Relaxed surfaces of PbTiO3 (P4mm)

Miller indices refer to the conventional cell with roughly a = 3.9 Å, c = 4.2 Å. A slab's termination, or an adsorbate's site, needn't be the most stable one. Unless it was free, the lattice is the bulk crystal's, which may come from another functional.

A (100) slab (24 O, 8 Pb and 8 Ti atoms), relaxed in r2SCAN+rVV10:
40
Lattice="3.8812 0 0 0 8.6196 0 0 0 30.2249" pbc="T T F"
O 1.941 2.669 7.536
Pb 0 4.082 7.537
O 1.941 5.093 9.002
Ti 1.941 2.137 9.259
O 0 7.052 9.294
O 1.941 0.372 9.416
O 0 2.691 9.386
Ti 1.941 6.825 9.459
Pb 0 0.016 11.232
O 1.941 2.755 11.237
Pb 0 4.258 11.225
O 1.941 6.918 11.29
O 1.941 0.568 13.139
Ti 1.941 2.328 13.142
O 0 2.719 13.166
O 1.941 4.831 13.237
Ti 1.941 6.579 13.244
O 0 6.985 13.201
O 1.941 2.699 15.096
Pb 0 4.272 15.125
O 1.941 7.009 15.128
Pb 0 8.582 15.1
O 1.941 0.521 16.988
Ti 1.941 2.27 16.981
O 0 2.675 17.024
O 1.941 4.878 17.086
Ti 1.941 6.638 17.083
O 0 7.029 17.059
O 1.941 2.608 18.935
Pb 0 4.325 18.993
O 1.941 7.065 18.988
Pb 0 8.568 19
Ti 1.941 2.515 20.766
O 1.941 4.681 20.808
O 0 7.001 20.839
O 0 2.742 20.931
Ti 1.941 6.446 20.966
O 1.941 0.783 21.223
O 1.941 6.979 22.689
Pb 0 8.392 22.688

A (111) slab (36 O, 12 Pb and 12 Ti atoms), relaxed in r2SCAN+rVV10 with the first 26 atoms held:
60
Lattice="5.7999 0 0 0.6053 9.671 0 0 0 28.5896" pbc="T T F"
O 3.9 0.537 11.98
O 2.601 2.955 11.98
O 5.505 2.957 11.983
O 1.302 5.372 11.98
O 2.908 7.792 11.983
O 5.803 7.79 11.98
Ti 1.017 3.662 12.931
Ti 4.22 8.497 12.931
Pb 3.792 2.037 13.999
Pb 1.195 6.873 13.999
O 1.302 2.257 14.295
O 2.908 4.677 14.298
O 5.803 4.675 14.295
O 4.505 7.093 14.295
O 3.206 9.51 14.295
O 6.11 9.513 14.298
Ti 1.017 0.546 15.246
Ti 4.22 5.382 15.246
Pb 1.195 3.757 16.314
Pb 4.398 8.593 16.314
O 2.908 1.562 16.613
O 5.803 1.56 16.61
O 4.505 3.977 16.61
O 3.206 6.395 16.61
O 6.11 6.397 16.613
O 1.908 8.813 16.61
O 3.784 5.566 7.205
O 0.421 0.445 7.296
Pb 2.518 7.537 7.387
O 4.302 8.582 7.913
Pb 0.871 2.365 8.361
Ti 5.754 9.385 8.512
Ti 3.969 5.233 8.884
O 3.779 3.531 9.532
O 5.08 1.206 9.648
O 2.588 6.176 9.639
O 1.065 8.347 9.575
O 5.533 5.883 9.707
O 2.176 1.269 9.786
Ti 3.552 1.965 10.627
Ti 0.987 6.747 10.618
Pb 0.626 0.288 11.594
Pb 3.74 5.165 11.902
Ti 4.27 2.219 17.566
Ti 1.618 7.17 17.574
Pb 1.199 0.535 18.579
Pb 4.411 5.576 18.551
O 3.397 7.998 18.748
O 4.583 0.822 18.881
O 5.871 3.201 18.902
O 1.783 5.69 18.934
O 0.641 8.16 18.882
O 3.095 3.069 19.084
Ti 1.541 3.972 19.594
Ti 4.701 8.564 19.855
Pb 4.298 2.058 20.823
O 5.076 7.021 20.794
O 3.42 0.035 21.072
Pb 1.425 6.689 21.13
O 1.386 4.353 21.291

A (100) slab (36 O, 12 Pb and 12 Ti atoms), relaxed in r2SCAN+rVV10 with the first 16 atoms held:
60
Lattice="3.8812 0 0 0 8.6196 0 0 0 37.9873" pbc="T T F"
O 1.941 0.536 17.053
Ti 1.941 2.302 17.053
O 0 2.686 17.053
O 1.941 4.846 17.053
Ti 1.941 6.612 17.053
O 0 6.995 17.053
O 1.941 2.686 18.994
Pb 0 4.289 18.994
O 1.941 6.995 18.994
Pb 0 8.599 18.994
O 1.941 0.536 20.934
Ti 1.941 2.302 20.934
O 0 2.686 20.934
O 1.941 4.846 20.934
Ti 1.941 6.612 20.934
O 0 6.995 20.934
O 1.941 2.668 7.558
Pb 0 4.081 7.559
O 1.941 5.092 9.021
Ti 1.941 2.136 9.282
O 0 7.053 9.305
O 1.941 0.37 9.435
O 0 2.689 9.407
Ti 1.941 6.825 9.472
Pb 0 0.022 11.247
Pb 0 4.249 11.248
O 1.941 2.749 11.261
O 1.941 6.92 11.304
O 1.941 0.56 13.162
Ti 1.941 2.32 13.175
O 0 2.709 13.184
O 0 6.994 13.219
O 1.941 4.838 13.253
Ti 1.941 6.587 13.25
O 1.941 2.683 15.125
Pb 0 4.259 15.134
O 1.941 7.028 15.138
Pb 0 8.6 15.123
O 1.941 2.718 22.849
Pb 0 4.29 22.864
O 1.941 6.993 22.862
Pb 0 8.569 22.853
O 1.941 0.528 24.734
Ti 1.941 2.277 24.737
O 0 2.684 24.768
O 1.941 4.87 24.825
Ti 1.941 6.63 24.813
O 0 7.019 24.803
O 1.941 2.61 26.683
Pb 0 4.331 26.741
O 1.941 7.059 26.727
Pb 0 8.559 26.739
Ti 1.941 2.515 28.516
O 1.941 4.68 28.552
O 0 6.999 28.58
O 0 2.743 28.683
Ti 1.941 6.446 28.706
O 1.941 0.782 28.967
O 1.941 6.978 30.429
Pb 0 8.391 30.429
